Relaxed crystal structures

Ag5Sb (Pmmn), relaxed in r2SCAN:
{"group": "Pmmn", "origin": 2, "cell": {"a": 9.026, "b": 4.798, "c": 5.165}, "sites": [["Sb", "2a", 0.25, 0.25, 0.0872], ["Ag", "2b", 0.25, 0.75, 0.4289], ["Ag", "4f", 0.5836, 0.25, 0.0885], ["Ag", "4f", 0.4227, 0.25, 0.5839]]}

Ag2AuSn (Pmmn), relaxed in PBEsol:
{"group": "Pmmn", "origin": 2, "cell": {"a": 5.887, "b": 4.733, "c": 5.242}, "sites": [["Sn", "2a", 0.25, 0.25, 0.1523], ["Au", "2b", 0.25, 0.75, 0.8292], ["Ag", "4f", -0.0013, 0.25, 0.6553]]}

AgPo (P63/mmc), relaxed in r2SCAN:
{"group": "P6_3/mmc", "cell": {"a": 4.641, "c": 5.783}, "sites": [["Ag", "2a", 0, 0, 0], ["Po", "2c", "1/3", "2/3", 0.25]]}

Ag7Po6 (Pmm2), relaxed in r2SCAN:
{"group": "Pmm2", "cell": {"a": 10.201, "b": 4.576, "c": 7.808}, "sites": [["Ag", "1a", 0, 0, 0.345], ["Ag", "2e", 0.1789, 0, 0.0589], ["Ag", "1c", 0.5, 0, 0.0715], ["Ag", "1b", 0, 0.5, 0.9785], ["Ag", "2f", 0.3403, 0.5, 0.9633], ["Po", "2f", 0.1857, 0.5, 0.3125], ["Po", "1d", 0.5, 0.5, 0.3063], ["Po", "1a", 0, 0, 0.742], ["Po", "2e", 0.3368, 0, 0.7328]]}

AgHg (P4/nmm), relaxed in PBEsol:
{"group": "P4/nmm", "origin": 2, "cell": {"a": 3.001, "c": 8.486}, "sites": [["Ag", "2c", 0.25, 0.25, 0.1124], ["Hg", "2c", 0.25, 0.25, 0.6428]]}

AgHg (Pmma), relaxed in PBEsol:
{"group": "Pmma", "cell": {"a": 4.811, "b": 3.007, "c": 5.167}, "sites": [["Ag", "2f", 0.25, 0.5, 0.8336], ["Hg", "2e", 0.25, 0, 0.3232]]}

Ag3Po2 (P-421m), relaxed in r2SCAN:
{"group": "P-42_1m", "cell": {"a": 6.976, "c": 5.639}, "sites": [["Ag", "2a", 0, 0, 0], ["Ag", "4e", 0.1476, 0.6476, 0.7928], ["Po", "4e", 0.2451, 0.7451, 0.2895]]}

Ag3Po2 (Pmma), relaxed in r2SCAN:
{"group": "Pmma", "cell": {"a": 6.162, "b": 6.397, "c": 6.657}, "sites": [["Ag", "4g", 0, 0.2757, 0], ["Ag", "2e", 0.25, 0, 0.2626], ["Po", "2e", 0.25, 0, 0.7114], ["Po", "2f", 0.25, 0.5, 0.3071]]}

Ag3Po2 (P21/m), relaxed in r2SCAN:
{"group": "P2_1/m", "cell": {"a": 8.222, "b": 4.328, "c": 7.47, "beta": 88.9}, "sites": [["Ag", "2e", 0.1208, 0.25, 0.0059], ["Ag", "2e", 0.6302, 0.25, 0.0049], ["Ag", "2e", 0.3695, 0.25, 0.2793], ["Po", "2e", 0.1117, 0.75, 0.2879], ["Po", "2e", 0.6281, 0.75, 0.2885]]}

Ag3Po2 (Immm), relaxed in r2SCAN:
{"group": "Immm", "cell": {"a": 3.258, "b": 4.269, "c": 18.264}, "sites": [["Ag", "2a", 0, 0, 0], ["Ag", "4i", 0, 0, 0.4239], ["Po", "4i", 0, 0, 0.1613]]}
